Relaxed crystal structures

Sr3Fe3N5 (P-1), relaxed in r2SCAN:
{"group": "P-1", "cell": {"a": 5.724, "b": 7.235, "c": 8.735, "alpha": 108.83, "beta": 104.74, "gamma": 94.99}, "sites": [["Sr", "2i", 0.1593, 0.179, 0.2074], ["Sr", "2i", 0.1667, 0.3665, 0.8774], ["Sr", "2i", 0.3041, 0.9153, 0.6092], ["Fe", "2i", 0.1887, 0.4586, 0.575], ["Fe", "2i", 0.4077, 0.6237, 0.2972], ["Fe", "2i", 0.411, 0.8269, 0.9779], ["N", "2i", 0.1273, 0.5598, 0.3819], ["N", "2i", 0.2584, 0.0301, 0.9119], ["N", "2i", 0.3042, 0.2124, 0.521], ["N", "2i", 0.2997, 0.7251, 0.1246], ["N", "2i", 0.4342, 0.6136, 0.7778]]}

FeGa2N3 (Cmc21), relaxed in r2SCAN:
{"group": "Cmc2_1", "cell": {"a": 9.605, "b": 5.527, "c": 5.177}, "sites": [["Fe", "4a", 0, 0.3369, 0], ["Ga", "8b", 0.1674, 0.8346, -0.0026], ["N", "4a", 0, 0.331, 0.3732], ["N", "8b", 0.1679, 0.8337, 0.3738]]}

LaFeN2 (I-42d), relaxed in r2SCAN:
{"group": "I-42d", "cell": {"a": 5.609, "c": 7.283}, "sites": [["Fe", "4a", 0, 0, 0], ["La", "4b", 0, 0, 0.5], ["N", "8d", 0.1752, 0.25, 0.125]]}

SrFe2S4 (I422), relaxed in r2SCAN:
{"group": "I422", "cell": {"a": 7.551, "c": 5.62}, "sites": [["Sr", "2a", 0, 0, 0], ["Fe", "4c", 0, 0.5, 0], ["S", "8j", 0.1632, 0.6632, 0.25]]}

BaFeN (Cmcm), relaxed in r2SCAN:
{"group": "Cmcm", "cell": {"a": 5.539, "b": 9.857, "c": 5.009}, "sites": [["Fe", "4a", 0, 0, 0], ["N", "4c", 0, 0.1375, 0.25], ["Ba", "4c", 0, 0.6902, 0.25]]}

CaFeN2 (I-42d), relaxed in r2SCAN:
{"group": "I-42d", "cell": {"a": 5.486, "c": 6.579}, "sites": [["Fe", "4a", 0, 0, 0], ["Ca", "4b", 0, 0, 0.5], ["N", "8d", 0.1655, 0.25, 0.125]]}

Sr2NiFeN2 (P42/mnm), relaxed in r2SCAN:
{"group": "P4_2/mnm", "cell": {"a": 5.126, "c": 7.829}, "sites": [["Fe", "2a", 0, 0, 0], ["Ni", "2b", 0, 0, 0.5], ["Sr", "4d", 0, 0.5, 0.25], ["N", "4f", 0.2494, 0.2494, 0]]}

FeSiN2 (Pna21), relaxed in r2SCAN:
{"group": "Pna2_1", "cell": {"a": 5.192, "b": 6.363, "c": 5.008}, "sites": [["Fe", "4a", 0.076, 0.6229, 0.997], ["Si", "4a", 0.0739, 0.1242, 0.003], ["N", "4a", 0.0524, 0.0968, 0.3496], ["N", "4a", 0.1033, 0.6535, 0.412]]}

SrFeF5 (C2/c), relaxed in r2SCAN:
{"group": "C2/c", "cell": {"a": 9.366, "b": 6.715, "c": 7.863, "beta": 114.89}, "sites": [["Fe", "4a", 0, 0, 0], ["Sr", "4e", 0, 0.5473, 0.25], ["F", "4e", 0, 0.9368, 0.25], ["F", "8f", -0.0114, 0.2867, 0.0271], ["F", "8f", 0.2204, 1.0184, 0.1127]]}

LiSr2FeN2 (P42/mmc), relaxed in r2SCAN:
{"group": "P4_2/mmc", "cell": {"a": 7.662, "c": 7.391}, "sites": [["Fe", "2a", 0, 0, 0], ["Fe", "2c", 0, 0.5, 0], ["Li", "2b", 0.5, 0.5, 0], ["Li", "2d", 0, 0.5, 0.5], ["N", "4j", 0.2442, 0, 0], ["N", "4m", 0.2434, 0.5, 0], ["Sr", "8n", 0.2412, 0.2412, 0.25]]}

Li3FeN2 (I-42d), relaxed in r2SCAN:
{"group": "I-42d", "cell": {"a": 4.789, "c": 9.427}, "sites": [["Fe", "4a", 0, 0, 0], ["Li", "4b", 0, 0, 0.5], ["Li", "8c", 0, 0, 0.2611], ["N", "8d", 0.2168, 0.25, 0.125]]}

Li3FeN2 (I-42d), relaxed in HSE06:
{"group": "I-42d", "cell": {"a": 4.804, "c": 9.438}, "sites": [["Fe", "4a", 0, 0, 0], ["Li", "4b", 0, 0, 0.5], ["Li", "8c", 0, 0, 0.2623], ["N", "8d", 0.2171, 0.25, 0.125]]}
